Relaxed surfaces of LaTi2Ir2 (I4/mmm)

Miller indices refer to the conventional cell with roughly a = 4.3 Å, c = 10.9 Å. A slab's termination, or an adsorbate's site, needn't be the most stable one. Unless it was free, the lattice is the bulk crystal's, which may come from another functional.

A (001) slab with H added as an adsorbate (1 H, 16 Ir, 8 La and 16 Ti atoms), relaxed in RPBE with the first 22 atoms held:
41
Lattice="8.6947 0 0 0 8.6947 0 0 0 26.5829" pbc="T T F"
La 0 0 6.811
La 4.347 0 6.811
Ir 2.174 2.012 7.965
Ir 6.521 2.012 7.965
Ir 2.174 6.683 7.965
Ir 6.521 6.683 7.965
Ti 2.174 4.347 9.153
Ti 6.521 4.347 9.153
Ti 0 2.168 9.299
Ti 4.347 2.168 9.299
Ti 0 6.526 9.299
Ti 4.347 6.526 9.299
Ti 2.174 0 9.377
Ti 6.521 0 9.377
Ir 0 4.347 10.607
Ir 4.347 4.347 10.607
Ir 0 0 10.721
Ir 4.347 0 10.721
La 2.174 2.25 12.041
La 6.521 2.25 12.041
La 2.174 6.444 12.041
La 6.521 6.444 12.041
Ir 4.355 8.685 13.366
Ir 8.687 8.685 13.366
Ir 4.366 4.353 13.463
Ir 8.676 4.353 13.463
Ti 2.174 0.005 14.702
Ti 6.521 8.69 14.723
Ti 0.008 2.169 14.773
Ti 4.34 2.169 14.773
Ti 4.351 6.525 14.787
Ti 8.691 6.525 14.787
Ti 2.174 4.326 14.891
Ti 6.521 4.341 14.937
Ir 2.174 2.029 16.137
Ir 6.521 2.001 16.126
Ir 2.174 6.683 16.11
Ir 6.521 6.678 16.138
La 0.015 0.008 17.295
La 4.332 0.008 17.295
H 2.174 1.66 17.832

A (001) slab (12 Ir, 6 La and 12 Ti atoms), relaxed in r2SCAN:
30
Lattice="4.3022 0 0 0 8.6044 0 0 0 31.8779" pbc="T T F"
La 0 8.6 8.048
Ir 2.151 1.979 9.215
Ir 2.151 6.623 9.218
Ti 2.151 4.302 10.36
Ti 0 2.143 10.523
Ti 0 6.461 10.527
Ti 2.151 0 10.614
Ir 0 4.3 11.8
Ir 0 0.002 11.951
La 2.151 2.19 13.231
La 2.151 6.416 13.239
Ir 0 0.007 14.595
Ir 0 4.295 14.562
Ti 2.151 0.003 15.942
Ti 0 2.154 15.946
Ti 2.151 4.299 15.932
Ti 0 6.45 15.936
Ir 2.151 2.158 17.316
Ir 2.151 6.447 17.283
La 0 0.037 18.639
La 0 4.263 18.647
Ir 2.151 6.451 19.927
Ir 2.151 2.153 20.078
Ti 0 6.453 21.264
Ti 2.151 4.31 21.355
Ti 2.151 8.597 21.351
Ti 0 2.152 21.518
Ir 0 4.474 22.663
Ir 0 8.435 22.66
La 2.151 6.458 23.83

A (001) slab (6 Ir, 3 La and 6 Ti atoms), relaxed in r2SCAN with the first 5 atoms held:
15
Lattice="4.3022 0 0 0 4.3022 0 0 0 30.5354" pbc="T T F"
La 2.151 2.151 13.233
Ir 0 0 14.575
Ti 2.151 0 15.939
Ti 0 2.151 15.939
Ir 2.151 2.151 17.303
La 0 0 8.017
Ir 2.151 2.151 9.16
Ti 2.151 0 10.511
Ti 0 2.151 10.511
Ir 0 0 11.847
La 0 0 18.68
Ir 2.151 2.151 19.981
Ti 2.151 0 21.382
Ti 0 2.151 21.382
Ir 0 0 22.592

A (103) slab (12 Ir, 6 La and 12 Ti atoms), relaxed in r2SCAN:
30
Lattice="4.3022 0 0 -2.1511 8.4227 0 0 0 30.8459" pbc="T T F"
Ti 2.151 1.662 7.807
Ir 0 7.634 8.32
La 2.151 5.032 8.514
Ir 0 2.54 8.847
Ti 0 0.074 9.222
Ti 0 6.832 10.625
Ir 0 4.321 10.897
La 2.151 1.823 11.224
Ir 2.151 7.733 11.672
Ti 2.151 5.194 11.964
Ti 0 3.55 13.339
Ir 0 1.03 13.692
La 0 6.946 14.063
Ir 2.151 4.436 14.389
Ti 2.151 1.913 14.722
Ti 0 0.281 16.124
Ir 2.151 6.181 16.457
La 0 3.671 16.783
Ir 2.151 1.164 17.154
Ti 0 7.067 17.507
Ti 2.151 5.423 18.882
Ir 2.151 2.884 19.174
La 0 0.371 19.622
Ir 0 6.296 19.949
Ti 0 3.785 20.221
Ti 2.151 2.12 21.624
Ir 0 8.077 21.999
La 2.151 5.585 22.332
Ir 0 2.983 22.526
Ti 0 0.532 23.039

A (104) slab (18 Ir, 9 La and 18 Ti atoms), relaxed in r2SCAN with the first 20 atoms held:
45
Lattice="4.3022 0 0 0 20.3306 0 0 0 25.9664" pbc="T T F"
Ti 2.151 0.681 11.265
Ir 2.151 3.228 11.274
La 0 5.764 11.265
Ir 2.151 8.3 11.256
Ti 2.151 10.847 11.265
Ti 0 9.026 12.41
Ir 0 11.573 12.419
La 2.151 14.109 12.41
Ir 0 16.644 12.402
Ti 0 19.191 12.41
Ir 2.151 4.658 13.547
La 0 2.122 13.556
Ti 2.151 7.205 13.556
Ti 2.151 17.37 13.556
Ir 2.151 19.917 13.565
Ti 0 5.384 14.701
Ir 0 7.931 14.71
La 2.151 10.467 14.701
Ir 0 13.003 14.692
Ti 0 15.55 14.701
Ti 0 6.15 7.824
Ir 0 3.639 7.979
La 2.151 1.23 8.065
Ti 2.151 4.406 9.003
Ir 2.151 6.882 8.965
La 0 9.351 8.958
Ti 2.151 14.43 8.975
Ir 2.151 11.932 9.083
Ti 0 12.661 10.11
Ir 0 15.133 10.142
La 2.151 17.682 10.149
Ir 0 20.328 10.119
Ti 0 2.54 10.16
Ir 2.151 16.303 15.734
Ir 2.151 1.035 15.846
Ti 2.151 3.528 15.84
Ti 2.151 13.735 15.89
La 0 18.895 15.857
Ir 0 4.245 16.863
Ti 0 1.759 16.999
La 2.151 6.851 16.987
Ir 0 9.317 16.97
Ti 0 11.819 16.969
Ir 2.151 12.425 18.009
Ti 2.151 10.04 18.109

A (105) slab (24 Ir, 12 La and 24 Ti atoms), relaxed in r2SCAN:
60
Lattice="8.6044 0 0 -2.1511 12.0407 0 0 0 27.2438" pbc="T T F"
La -0.001 0.081 8.083
Ir 2.071 2.582 8.26
Ir 6.529 2.579 8.257
Ti 2.145 5.025 8.317
Ti 6.454 5.022 8.304
Ti 4.301 3.111 9.293
Ti -0.003 3.211 9.373
Ir 4.303 5.592 9.521
Ir -0.003 5.694 9.502
La 2.15 8.128 9.69
La 6.451 8.086 9.754
Ir -0.096 10.733 10.005
Ir 4.395 10.732 10.002
Ti 2.157 1.214 10.29
Ti 6.444 1.212 10.287
Ti 2.15 11.283 11.075
Ti 6.452 11.314 11.237
Ir -0.003 1.811 11.524
Ir 4.301 1.801 11.526
La 2.172 4.366 11.687
La 6.429 4.36 11.69
Ir 4.299 6.844 11.906
Ir 0.002 6.86 11.907
Ti -0.006 9.376 12.119
Ti 4.306 9.372 12.113
Ti 2.155 7.497 13.103
Ti 6.449 7.476 13.124
Ir 2.153 10.031 13.283
Ir 6.45 9.997 13.372
La 2.182 0.512 13.623
La 6.423 0.511 13.621
Ir 0.003 3.067 13.871
Ir 4.3 3.033 13.961
Ti 0.004 5.588 14.12
Ti 4.299 5.567 14.141
Ti 2.147 3.692 15.131
Ti 6.459 3.688 15.125
Ir 2.154 6.22 15.338
Ir 6.451 6.204 15.337
La 0.024 8.704 15.553
La 4.281 8.698 15.556
Ir 2.152 11.263 15.718
Ir 6.456 11.253 15.72
Ti 0.002 1.75 16.007
Ti 4.304 1.781 16.169
Ti 0.009 11.852 16.957
Ti 4.297 11.85 16.954
Ir 2.058 2.332 17.242
Ir 6.549 2.331 17.239
La 0.003 4.978 17.49
La 4.303 4.936 17.554
Ir 6.456 7.37 17.742
Ir 2.151 7.472 17.722
Ti 6.456 9.853 17.871
Ti 2.152 9.953 17.951
Ti -0.001 8.042 18.94
Ti 4.308 8.039 18.926
Ir -0.076 10.485 18.987
Ir 4.382 10.482 18.984
La 0.001 0.942 19.161
